Relaxed structures: Ba5InAl5

One point defect at a time was put into Ba5InAl5: Ba vacancy (5-fold site); C interstitial; H interstitial. The perfect cell has 33 atoms. Its lattice was held, and the atoms relaxed.

Ba5InAl5 (P-6m2), relaxed in r2SCAN:
{"group": "P-6m2", "cell": {"a": 6.076, "c": 11.363}, "sites": [["Al", "2g", 0, 0, 0.3277], ["Al", "3k", 0.179, 0.3579, 0.5], ["Ba", "1a", 0, 0, 0], ["Ba", "2h", "1/3", "2/3", 0.2078], ["Ba", "2i", "2/3", "1/3", 0.3316], ["In", "1e", "2/3", "1/3", 0]]}

Ba5InAl5 (P-6m2), relaxed in PBEsol:
{"group": "P-6m2", "cell": {"a": 5.972, "c": 11.153}, "sites": [["Al", "2g", 0, 0, 0.3199], ["Al", "3k", 0.1766, 0.3532, 0.5], ["Ba", "1a", 0, 0, 0], ["Ba", "2h", "1/3", "2/3", 0.2074], ["Ba", "2i", "2/3", "1/3", 0.3315], ["In", "1e", "2/3", "1/3", 0]]}

A neutral Ba vacancy (5-fold site) in Ba5InAl5 (P-6m2), 33-atom cell, relaxed in r2SCAN:
{"group": "P-62m", "cell": {"a": 10.524, "c": 11.363}, "sites": [["Al", "2e", 0, 0, 0.3703], ["Al", "3g", 0, 0.7893, 0.5], ["Al", "4h", "1/3", "2/3", 0.3154], ["Al", "6k", 0.1661, 0.662, 0.5], ["Ba", "2c", "1/3", "2/3", 0], ["Ba", "6i", 0, 0.3345, 0.3336], ["Ba", "6i", 0, 0.6844, 0.193], ["In", "3f", 0, 0.3272, 0]]}

A neutral Ba vacancy (5-fold site) in Ba5InAl5 (P-6m2), 33-atom cell, relaxed in PBEsol:
{"group": "P-62m", "cell": {"a": 10.344, "c": 11.153}, "sites": [["Al", "2e", 0, 0, 0.3529], ["Al", "3g", 0, 0.7981, 0.5], ["Al", "4h", "1/3", "2/3", 0.3118], ["Al", "6k", 0.1632, 0.6622, 0.5], ["Ba", "2c", "1/3", "2/3", 0], ["Ba", "6i", 0, 0.3351, 0.3334], ["Ba", "6i", 0, 0.6824, 0.1955], ["In", "3f", 0, 0.3274, 0]]}

A neutral C interstitial in Ba5InAl5 (P-6m2), 33-atom cell, relaxed in r2SCAN:
{"group": "P-62m", "cell": {"a": 10.524, "c": 11.363}, "sites": [["Al", "3g", 0, 0.1882, 0.5], ["Al", "6i", 0, 0.3419, 0.3165], ["Al", "6k", 0.1762, 0.5104, 0.5], ["Ba", "2e", 0, 0, 0.2298], ["Ba", "3f", 0, 0.3226, 0], ["Ba", "4h", "1/3", "2/3", 0.1994], ["Ba", "6i", 0, 0.6657, 0.3294], ["C", "1b", 0, 0, 0.5], ["In", "3f", 0, 0.6572, 0]]}

A neutral C interstitial in Ba5InAl5 (P-6m2), 33-atom cell, relaxed in PBEsol:
34
Lattice="0 10.3444 0 -8.9585 -5.1722 0 0 0 11.1528" pbc="T T T"
Ba -5.962 -0.102 0.041
In -5.96 3.355 0.043
In -0.066 3.49 0.043
Ba -8.862 5.218 0.041
Ba -3.061 5.218 0.041
In -2.898 8.661 0.041
Ba -8.949 1.72 2.275
Ba -2.976 1.72 2.275
Ba -5.962 6.892 2.584
Al -5.963 0.099 3.497
Al -2.887 5.116 3.497
Al -0.08 10.288 3.497
Ba -8.94 -1.734 3.732
Ba -5.963 3.454 3.732
Ba -2.985 8.611 3.731
Al -5.962 -1.483 5.618
Al -7.529 0.923 5.618
Al -4.396 0.923 5.618
Al -1.577 0.888 5.618
Al -2.956 3.348 5.618
Al -7.668 5.907 5.618
Al -4.257 5.907 5.618
Al -1.39 6.061 5.618
C -5.962 6.892 5.618
Al -0.01 8.52 5.618
Ba -8.94 -1.734 7.505
Ba -5.962 3.454 7.505
Ba -2.986 8.611 7.504
Al -5.962 0.1 7.739
Al -2.886 5.116 7.739
Al -0.081 10.288 7.738
Ba -5.962 6.892 8.653
Ba -8.949 1.72 8.961
Ba -2.976 1.72 8.961

A neutral H interstitial in Ba5InAl5 (P-6m2), 33-atom cell, relaxed in r2SCAN:
{"group": "Amm2", "cell": {"a": 11.363, "b": 18.229, "c": 10.524}, "sites": [["Al", "2b", 0.5, 0, 0.8246], ["Al", "4c", 0.3274, 0, 0.0024], ["Al", "4e", 0.5, 0.077, 0.5928], ["Al", "4e", 0.5, 0.0897, 0.0916], ["Al", "4e", 0.5, 0.167, 0.3237], ["Al", "4e", 0.5, 0.2445, 0.0923], ["Al", "8f", 0.3273, 0.1661, 0.5028], ["Ba", "2a", 0, 0, 0.0015], ["Ba", "4c", 0.2081, 0, 0.6696], ["Ba", "4c", 0.3343, 0, 0.3348], ["Ba", "4d", 0, 0.1603, 0.5063], ["Ba", "8f", 0.2057, 0.1673, 0.1699], ["Ba", "8f", 0.3311, 0.1668, 0.8369], ["H", "2a", 0, 0, 0.512], ["In", "2a", 0, 0, 0.3206], ["In", "4d", 0, 0.1686, 0.8403]]}

A neutral H interstitial in Ba5InAl5 (P-6m2), 33-atom cell, relaxed in PBEsol:
{"group": "Amm2", "cell": {"a": 11.153, "b": 17.917, "c": 10.344}, "sites": [["Al", "2b", 0.5, 0, 0.1732], ["Al", "4c", 0.32, 0, 0.9977], ["Al", "4e", 0.5, 0.0782, 0.4084], ["Al", "4e", 0.5, 0.0886, 0.9095], ["Al", "4e", 0.5, 0.167, 0.6741], ["Al", "4e", 0.5, 0.2454, 0.9087], ["Al", "8f", 0.32, 0.1664, 0.4972], ["Ba", "2a", 0, 0, 0.0006], ["Ba", "4c", 0.209, 0, 0.3307], ["Ba", "4c", 0.3337, 0, 0.6649], ["Ba", "4d", 0, 0.159, 0.4928], ["Ba", "8f", 0.2055, 0.1671, 0.8303], ["Ba", "8f", 0.3308, 0.1669, 0.1632], ["H", "2a", 0, 0, 0.4863], ["In", "2a", 0, 0, 0.6806], ["In", "4d", 0, 0.1695, 0.1591]]}
